Relaxed surfaces of CdZn4Se4S (I-4)

Miller indices refer to the conventional cell with roughly a = 9.0 Å, c = 5.7 Å. A slab's termination, or an adsorbate's site, needn't be the most stable one. Unless it was free, the lattice is the bulk crystal's, which may come from another functional.

A (120) slab (6 Cd, 6 S, 24 Se and 24 Zn atoms), relaxed in r2SCAN+rVV10:
60
Lattice="5.6786 0 0 0 20.0377 0 0 0 24.66" pbc="T T F"
Se 4.09 0.101 6.959
Se 4.361 11.801 7.087
Se 4.416 16.194 7.113
Se 4.248 7.986 7.211
S 4.264 4.023 7.345
Cd 3.189 14.01 7.694
Zn 3.144 18.099 7.741
Zn 3.169 2.109 7.833
Zn 3.207 5.952 7.862
Zn 3.094 9.952 7.889
Cd 5.546 0.014 9.137
Zn 5.56 4.024 9.245
Zn 5.648 8.107 9.189
Zn 5.622 11.901 9.163
Se 1.27 6.038 9.262
Zn 5.524 16.036 9.266
Se 1.405 2.123 9.436
S 1.346 10.007 9.363
Se 1.22 14.001 9.382
Se 1.413 17.933 9.375
Se 4.081 12.037 11.11
S 4.183 16.034 11.238
Se 4.299 8.147 11.28
Zn 2.704 10.011 11.297
Zn 2.796 14.126 11.282
Se 4.284 3.878 11.364
Cd 2.764 6.019 11.439
Zn 2.817 17.949 11.399
Se 4.107 20.03 11.389
Zn 2.709 2 11.524
Zn 5.548 16.034 13.136
Cd 5.604 12.015 13.221
Zn 5.656 0.085 13.261
Se 1.444 14.156 13.296
Se 1.268 18.042 13.271
S 1.344 2 13.422
Zn 5.635 3.908 13.378
Zn 5.544 8.023 13.363
Se 1.46 9.887 13.38
Se 1.242 5.997 13.55
Se 4.244 15.911 15.224
Se 4.253 0.101 15.285
Se 4.06 4.033 15.278
S 4.185 8.027 15.297
Zn 2.685 1.997 15.394
Se 4.11 11.996 15.398
Zn 2.721 14.01 15.415
Zn 2.782 6.133 15.497
Zn 2.808 9.927 15.471
Cd 2.707 18.02 15.523
Zn 0.254 8.082 16.771
Zn 0.367 12.082 16.798
Zn 0.33 15.925 16.827
Zn 0.305 19.973 16.919
Cd 0.35 4.024 16.966
S 1.425 14.011 17.315
Se 1.409 10.048 17.449
Se 1.577 1.84 17.547
Se 1.521 6.233 17.573
Se 1.251 17.933 17.701

A (312) slab (6 Cd, 6 S, 24 Se and 24 Zn atoms), relaxed in r2SCAN+rVV10 with the first 20 atoms held:
60
Lattice="6.9435 0 0 2.2994 16.3714 0 0 0 24.6825" pbc="T T F"
Se 5.851 4.144 11.201
Zn 1.21 3.323 11.26
Se 3.475 7.205 11.342
Cd 3.46 9.826 11.343
Zn 7.983 13.14 11.33
S 5.771 13.919 11.343
Zn 5.757 16.264 11.347
Zn 5.836 6.577 11.435
Se 7.931 10.695 11.354
Se 1.229 0.888 11.475
Se 2.368 13.97 13.207
Se 4.636 0.66 13.347
Cd 4.621 3.281 13.349
Zn 2.201 6.594 13.336
S 6.932 7.374 13.349
Zn 4.671 13.149 13.266
Zn 0.053 0.032 13.441
Se 2.149 4.15 13.36
Zn 6.918 9.719 13.353
Se 4.689 10.714 13.481
Se 1.251 0.879 6.989
Se 5.747 3.859 7.151
Se 3.174 7.355 7.156
S 8.014 10.613 7.3
Se 5.736 13.864 7.251
Zn 0.95 3.079 7.849
Cd 5.455 6.336 7.752
Zn 3.042 9.639 7.799
Zn 7.781 12.793 7.832
Zn 5.509 16.17 7.77
Cd 0.096 0.07 9.203
Zn 4.579 3.339 9.222
Zn 6.988 9.867 9.223
Se 4.683 10.686 9.187
S 2.343 4.115 9.346
Zn 2.332 6.486 9.265
Zn 4.722 13.142 9.348
Se 4.547 0.885 9.409
Se 2.349 13.815 9.368
Se 7.024 7.44 9.482
Se 3.525 7.434 15.219
S 1.191 0.836 15.32
Se 8.11 10.536 15.346
Se 5.671 13.992 15.321
Zn 3.431 0.063 15.427
Zn 1.188 3.19 15.446
Zn 5.85 6.653 15.351
Se 5.882 4.179 15.473
Zn 3.516 9.87 15.497
Cd 8.165 13.168 15.466
Zn 9.043 16.194 16.827
Zn 4.36 3.024 16.894
Zn 6.497 9.665 16.878
Zn 4.289 12.856 16.9
Cd 1.969 6.309 16.963
Se 4.624 0.732 17.437
S 4.54 10.666 17.405
Se 6.645 7.394 17.528
Se 2.237 3.823 17.55
Se 2.359 13.989 17.688

A (100) slab (3 Cd, 3 S, 12 Se and 12 Zn atoms), relaxed in r2SCAN+rVV10:
30
Lattice="5.6786 0 0 0 8.9611 0 0 0 28.8972" pbc="T T F"
Se 4.209 5.669 7.967
Zn 5.663 3.987 8.363
Se 1.453 2.363 8.872
Zn 5.246 7.11 9.587
Cd 2.817 4.373 9.92
S 4.213 0.082 9.959
Zn 0.032 1.624 10.791
Se 1.405 6.375 10.929
Zn 2.972 8.188 11.686
Se 4.431 3.513 11.816
Se 1.552 0.977 12.584
Zn 0.107 5.337 12.749
Se 4.191 7.032 13.488
Zn 2.85 2.795 13.559
Cd 0.002 0 14.449
S 1.474 4.481 14.449
Zn 2.85 6.167 15.338
Se 4.191 1.929 15.41
Zn 0.107 3.624 16.149
Se 1.552 7.984 16.313
Se 4.431 5.449 17.081
Zn 2.972 0.773 17.211
Se 1.405 2.587 17.968
Zn 0.032 7.338 18.106
S 4.213 8.88 18.938
Cd 2.817 4.588 18.977
Zn 5.246 1.851 19.311
Se 1.453 6.598 20.026
Zn 5.663 4.974 20.534
Se 4.209 3.292 20.93

A (130) slab (8 Cd, 8 S, 32 Se and 32 Zn atoms), relaxed in r2SCAN+rVV10 with the first 28 atoms held:
80
Lattice="11.3572 0 0 2.8393 14.1688 0 0 0 25.7151" pbc="T T F"
Se 4.36 4.945 11.057
Se 10.039 4.945 11.057
Zn 2.783 6.806 11.217
Zn 8.462 6.806 11.217
Se 4.158 8.813 11.468
Se 9.836 8.813 11.468
Zn 2.895 10.864 11.884
Zn 8.574 10.864 11.884
S 4.259 12.752 12.163
S 9.938 12.752 12.163
Zn 5.735 0.471 12.441
Zn 11.413 0.471 12.441
Se 1.318 2.522 12.858
Se 6.997 2.522 12.858
Zn 5.623 4.529 13.109
Zn 11.301 4.529 13.109
Se 1.521 6.39 13.268
Se 7.2 6.39 13.268
Cd 5.679 8.501 13.58
Cd 11.357 8.501 13.58
Se 7.2 10.613 13.891
Se 12.878 10.613 13.891
Zn 5.623 12.473 14.05
Zn 11.301 12.473 14.05
Se 4.158 0.311 14.302
Se 9.836 0.311 14.302
Zn 2.895 2.363 14.718
Zn 8.574 2.363 14.718
Se 9.801 5.236 6.919
Se 4.482 9.184 7.4
Se 10.136 9.201 7.418
Zn 8.968 7.153 7.818
Se 4.57 13.459 8.04
Se 10.17 13.486 8.083
Zn 2.791 7.974 8.261
Cd 3.246 11.327 8.333
Cd 8.936 11.263 8.329
Se 1.444 3.179 8.395
Se 7.074 3.151 8.407
Zn 11.113 4.852 8.79
Zn 0.429 1.111 8.852
Zn 6.018 1.1 8.941
S 7.121 7.086 9.321
Zn 6.121 5.011 9.437
S 12.645 6.972 9.427
Zn 11.298 8.944 9.513
Zn 5.723 8.951 9.563
Se 6.976 11.008 10.015
Se 12.661 10.983 10
Zn 5.596 13.039 10.208
Zn 11.279 13.044 10.192
Se 10.031 0.739 10.445
Se 4.28 0.765 10.52
Cd 2.691 2.924 10.638
Cd 8.468 2.885 10.64
S 4.246 4.295 14.964
S 9.956 4.27 14.986
Zn 8.546 6.101 15.347
Zn 2.843 6.156 15.358
Se 4.176 8.226 15.704
Se 9.852 8.154 15.693
Zn 8.534 10.183 15.925
Cd 6.104 0.222 16.021
Zn 2.762 10.268 15.966
Se 4.171 12.311 16.035
Se 10.05 12.054 16.143
Zn 6.013 4.082 16.382
Zn 11.748 4.107 16.426
Cd 11.029 0.458 16.762
Se 1.652 2.161 16.811
Se 7.376 2.222 16.878
Zn 6.141 7.935 17.037
Zn 11.824 8.077 17.057
Zn 5.71 11.11 17.139
Se 7.204 5.889 17.37
Se 1.509 5.978 17.368
S 12.879 9.893 17.844
Zn 11.941 11.957 17.77
S 7.227 9.789 17.856
Se 12.589 13.882 18.793

A (130) slab (8 Cd, 8 S, 32 Se and 32 Zn atoms), relaxed in r2SCAN+rVV10:
80
Lattice="5.6786 0 0 0 28.3376 0 0 0 25.7151" pbc="T T F"
Se 1.727 2.206 7.336
Se 4.292 16.1 7.299
Se 1.303 6.134 7.676
Se 4.141 20.164 7.656
Cd 5.546 0.652 7.856
Zn 3.229 17.959 8.123
Zn 0.39 4.049 8.203
S 1.417 9.949 8.532
S 4.308 23.959 8.608
Zn 0.337 8.025 8.801
Zn 3.178 21.939 8.806
Se 1.458 13.912 8.952
Zn 0.391 11.869 9.271
Zn 5.535 15.756 9.258
Se 3.945 27.882 9.402
Zn 3.047 25.506 9.477
Zn 2.678 1.67 9.558
Se 1.449 17.674 9.732
Se 4.305 3.535 9.757
Cd 2.756 5.716 9.823
Cd 5.58 19.749 9.809
Se 4.239 7.78 10.373
Zn 2.733 9.758 10.394
Se 1.436 21.865 10.422
Se 4.089 11.731 10.648
Zn 5.515 23.654 10.581
Se 1.17 25.784 10.84
Zn 2.781 13.896 10.93
S 4.249 15.631 11.342
Zn 5.652 27.868 11.285
S 1.336 1.439 11.448
Zn 2.833 17.488 11.725
Zn 5.657 3.328 11.822
Se 1.278 5.375 12.036
Se 4.165 19.526 12.064
Zn 5.578 7.393 12.382
Se 1.428 9.275 12.492
Zn 2.724 21.428 12.5
Cd 5.58 11.471 12.746
Se 4.315 23.336 12.667
Se 1.475 13.503 13.048
Cd 2.741 25.368 12.969
Zn 5.563 15.411 13.215
Se 4.268 27.564 13.223
Zn 2.739 1.108 13.333
Se 4.117 3.126 13.679
Se 1.325 17.313 13.651
Zn 2.818 5.173 13.893
Zn 5.672 19.351 13.99
S 4.176 7.062 14.267
Zn 2.813 8.971 14.43
S 1.409 21.208 14.373
Zn 5.621 22.943 14.785
Se 4.009 11.055 14.875
Zn 2.676 13.185 15.134
Se 1.249 25.108 15.067
Se 1.4 0.721 15.342
Se 4.275 14.974 15.293
Zn 5.573 27.081 15.322
Cd 5.595 2.785 15.892
Cd 2.74 17.09 15.907
Se 1.466 4.966 15.958
Se 4.288 19.165 15.983
Zn 5.517 6.831 16.157
Zn 0.208 11.333 16.238
Se 1.105 8.957 16.313
Zn 3.231 24.97 16.444
Zn 2.695 21.083 16.457
Se 4.298 22.927 16.763
Zn 3.176 0.476 16.914
Zn 0.338 14.9 16.91
S 1.469 12.88 17.107
S 4.256 26.89 17.183
Zn 3.229 4.452 17.512
Zn 0.39 18.88 17.592
Cd 2.707 7.849 17.859
Se 4.142 2.367 18.039
Se 1.302 16.675 18.059
Se 4.567 6.295 18.379
Se 1.453 20.739 18.416

A (110) slab (4 Cd, 4 S, 16 Se and 16 Zn atoms), relaxed in r2SCAN+rVV10 with the first 14 atoms held:
40
Lattice="6.9435 0 0 2.2994 10.3643 0 0 0 27.053" pbc="T T F"
Zn 7.042 3.094 11.619
Zn 4.72 8.276 11.619
Se 5.714 1.116 12.165
Se 3.392 6.298 12.165
Zn 3.411 1.59 12.837
Zn 8.033 6.772 12.837
Se 7.094 4.623 13.526
Se 4.772 9.806 13.526
Cd 0 0 14.192
Cd 4.621 5.182 14.192
Se 3.393 2.965 14.858
Se 8.014 8.147 14.858
Zn 1.164 3.694 15.548
Zn 5.786 8.877 15.548
Se 1.584 2.241 7.016
Cd 6.289 1.994 8.039
Se 2.164 5.346 8.294
Se 4.58 0.124 8.367
Cd 2.97 7.64 8.695
Zn 2.539 1.319 8.937
Zn 7.209 5.916 9.625
Se 5.696 4.102 9.773
Se 3.526 9.662 9.977
Zn 3.352 4.57 10.375
Zn 7.976 9.844 10.375
S 2.315 2.581 11.018
S 6.943 7.742 11.012
Se 6.95 1.615 16.246
Se 4.614 6.838 16.267
Zn 4.612 2.129 16.813
Zn 2.243 7.23 16.838
S 3.374 0.1 17.269
S 8.083 5.192 17.354
Zn 5.789 5.204 17.598
Zn 1.128 0.604 18.29
Zn 7.405 9.682 18.295
Se 4.614 3.556 18.761
Zn 2.209 3.651 18.801
Se 2.414 8.706 18.799
Se 1.164 2.061 20.083

A (110) slab (4 Cd, 4 S, 16 Se and 16 Zn atoms), relaxed in r2SCAN+rVV10:
40
Lattice="5.6786 0 0 0 12.673 0 0 0 27.053" pbc="T T F"
Se 4.493 4.267 7.588
Se 1.672 10.446 7.715
Cd 0.07 12.257 8.104
Zn 2.974 3.261 8.899
Se 1.484 6.871 8.937
Zn 0.323 8.885 9.035
Se 3.916 0.762 9.238
Zn 5.599 5.08 9.514
Zn 2.841 11.249 9.763
S 1.32 3.224 10.417
S 4.232 9.459 10.39
Zn 2.798 7.546 10.83
Zn 5.663 1.366 10.954
Se 4.166 5.653 11.479
Se 1.243 11.988 11.485
Zn 2.737 3.808 12.193
Zn 5.549 10.088 12.244
Se 4.299 2.022 12.849
Se 1.486 8.342 12.796
Cd 5.624 6.343 13.522
Cd 2.784 12.666 13.531
Se 1.459 4.314 14.204
Se 4.325 10.667 14.257
Zn 2.71 8.921 14.809
Zn 5.576 2.528 14.86
Se 1.326 0.683 15.574
Se 4.082 7.022 15.568
Zn 2.823 4.97 16.099
Zn 5.637 11.464 16.223
S 4.159 3.112 16.636
S 1.392 9.55 16.663
Zn 0.002 7.761 17.29
Zn 2.759 1.256 17.539
Se 1.077 5.575 17.815
Zn 3.162 10.124 18.018
Se 4.323 12.139 18.116
Zn 0.134 3.075 18.154
Cd 2.909 6.753 18.949
Se 4.511 8.563 19.338
Se 1.654 2.07 19.465

A (312) slab (9 Cd, 9 S, 36 Se and 36 Zn atoms), relaxed in r2SCAN+rVV10 with the first 30 atoms held:
90
Lattice="6.9435 0 0 2.2994 16.3714 0 0 0 30.6997" pbc="T T F"
Se 2.368 13.97 13.207
Se 4.636 0.66 13.347
Cd 4.621 3.281 13.349
Zn 2.201 6.594 13.336
S 6.932 7.374 13.349
Zn 4.671 13.149 13.266
Zn 0.053 0.032 13.441
Se 2.149 4.15 13.36
Zn 6.918 9.719 13.353
Se 4.689 10.714 13.481
Se 3.529 7.425 15.213
Zn 3.362 0.049 15.342
Zn 5.832 6.604 15.271
S 1.15 0.828 15.355
Zn 1.135 3.173 15.359
Zn 3.513 9.858 15.447
Se 8.096 10.486 15.353
Cd 8.082 13.107 15.355
Se 5.609 13.976 15.366
Se 5.85 4.169 15.487
Se 4.69 0.879 17.219
Zn 0.049 0.059 17.277
Zn 6.822 9.875 17.348
Se 2.314 3.941 17.359
Cd 2.299 6.561 17.36
Se 6.77 7.431 17.371
S 4.61 10.654 17.36
Zn 4.595 12.999 17.364
Zn 4.674 3.312 17.452
Se 2.367 13.995 17.493
Se 1.243 0.874 6.967
Se 5.73 3.848 7.14
Se 3.154 7.34 7.142
Se 5.715 13.849 7.232
S 7.987 10.592 7.295
Cd 5.438 6.328 7.744
Zn 0.93 3.068 7.843
Zn 3.016 9.621 7.799
Zn 7.754 12.772 7.825
Zn 5.491 16.155 7.764
Cd 0.065 0.051 9.159
Zn 4.554 3.316 9.202
Zn 2.304 6.469 9.245
Zn 6.957 9.849 9.216
Se 4.65 10.663 9.199
S 2.325 4.1 9.342
Zn 4.687 13.117 9.316
Se 4.523 0.864 9.411
Se 2.321 13.801 9.357
Se 6.999 7.423 9.488
Se 5.837 4.124 11.176
Zn 1.212 3.316 11.276
Se 3.455 7.191 11.318
Se 7.903 10.696 11.342
Zn 7.972 13.153 11.346
S 5.746 13.901 11.306
Se 1.21 0.87 11.432
Cd 3.434 9.818 11.377
Zn 5.748 16.249 11.378
Zn 5.822 6.558 11.459
Cd 3.45 0.013 19.339
Zn 1.024 3.321 19.335
Zn 3.502 9.867 19.256
Se 8.134 10.684 19.258
Se 0.966 0.87 19.413
S 5.746 4.101 19.398
Zn 5.743 6.454 19.355
Zn 8.124 13.127 19.423
Se 5.758 13.759 19.394
Se 3.5 7.428 19.507
Se 2.337 4.152 21.241
Se 4.486 10.708 21.33
S 2.301 13.923 21.334
Zn 4.658 3.368 21.393
Se 6.925 7.257 21.364
Se 4.69 0.894 21.492
Zn 2.329 6.584 21.528
Cd 6.974 9.886 21.516
Zn 4.534 13.149 21.464
Zn 2.294 16.272 21.492
Zn 7.858 12.914 22.846
Zn 5.315 6.384 22.898
Zn 3.109 9.577 22.918
Zn 5.469 16.113 22.916
Cd 0.786 3.03 22.993
S 3.359 7.388 23.427
Se 5.739 13.821 23.465
Se 1.051 0.544 23.588
Se 5.462 4.117 23.562
Se 8.131 10.715 23.721

A (120) slab (9 Cd, 9 S, 36 Se and 36 Zn atoms), relaxed in r2SCAN+rVV10 with the first 30 atoms held:
90
Lattice="5.6786 0 0 0 20.0377 0 0 0 30.6713" pbc="T T F"
Zn 5.623 16.021 13.236
Se 1.318 18.044 13.201
Zn 0.056 0.096 13.323
S 1.42 2.004 13.332
Zn 0.056 3.912 13.341
Se 1.521 9.888 13.322
Cd 0 12.023 13.332
Se 1.521 14.157 13.341
Zn 5.623 8.024 13.428
Se 1.318 6.002 13.462
Zn 2.783 1.995 15.24
Se 4.158 4.017 15.205
Se 4.36 0.131 15.345
Zn 2.895 6.107 15.327
S 4.259 8.015 15.336
Zn 2.895 9.923 15.344
Se 4.36 15.9 15.326
Cd 2.839 18.034 15.336
Zn 2.783 14.035 15.432
Se 4.158 12.013 15.466
Zn 5.623 8.006 17.244
Se 1.318 10.028 17.209
Se 1.521 1.873 17.33
Cd 0 4.008 17.339
Se 1.521 6.142 17.349
Zn 0.056 12.119 17.331
S 1.42 14.026 17.339
Zn 0.056 15.934 17.348
Zn 5.623 0.009 17.435
Se 1.318 18.024 17.47
Se 4.203 0.088 6.958
Se 4.453 11.82 7.125
Se 4.34 7.999 7.212
Se 4.52 16.177 7.153
S 4.354 4.025 7.298
Cd 3.26 14.016 7.737
Zn 3.244 18.092 7.733
Zn 3.267 2.107 7.785
Zn 3.298 5.953 7.822
Zn 3.182 9.961 7.887
Cd 5.63 0.007 9.161
Zn 5.647 4.024 9.201
Se 1.352 6.042 9.208
Zn 0.051 8.114 9.202
Zn 0.021 11.908 9.211
Zn 5.608 16.03 9.32
Se 1.493 2.122 9.377
S 1.431 10.014 9.353
Se 1.31 14 9.44
Se 1.505 17.926 9.356
Se 4.185 12.038 11.174
Se 4.374 3.879 11.319
Se 4.396 8.154 11.302
Zn 2.804 10.015 11.266
Zn 2.894 14.119 11.327
S 4.275 16.027 11.299
Zn 2.803 1.998 11.449
Cd 2.864 6.027 11.364
Zn 2.91 17.944 11.366
Se 4.197 20.026 11.415
Zn 2.803 14.033 19.222
Zn 2.894 1.911 19.344
Cd 2.864 10.003 19.307
Se 4.197 16.042 19.256
Zn 2.91 18.124 19.306
S 4.275 0.004 19.372
Zn 2.804 6.015 19.405
Se 4.396 7.876 19.369
Se 4.374 12.151 19.353
Se 4.185 3.992 19.497
Se 1.31 2.03 21.231
S 1.431 6.016 21.319
Se 1.493 13.908 21.295
Se 1.505 18.142 21.315
Zn 5.608 0 21.352
Zn 0.021 4.122 21.46
Zn 0.051 7.916 21.47
Se 1.352 9.988 21.463
Zn 5.647 12.006 21.471
Cd 5.63 16.023 21.51
Zn 3.182 6.069 22.784
Zn 3.298 10.078 22.849
Cd 3.26 2.014 22.934
Zn 3.267 13.923 22.886
Zn 3.244 17.976 22.938
S 4.354 12.005 23.374
Se 4.453 4.21 23.546
Se 4.34 8.031 23.459
Se 4.52 19.891 23.518
Se 4.203 15.943 23.714
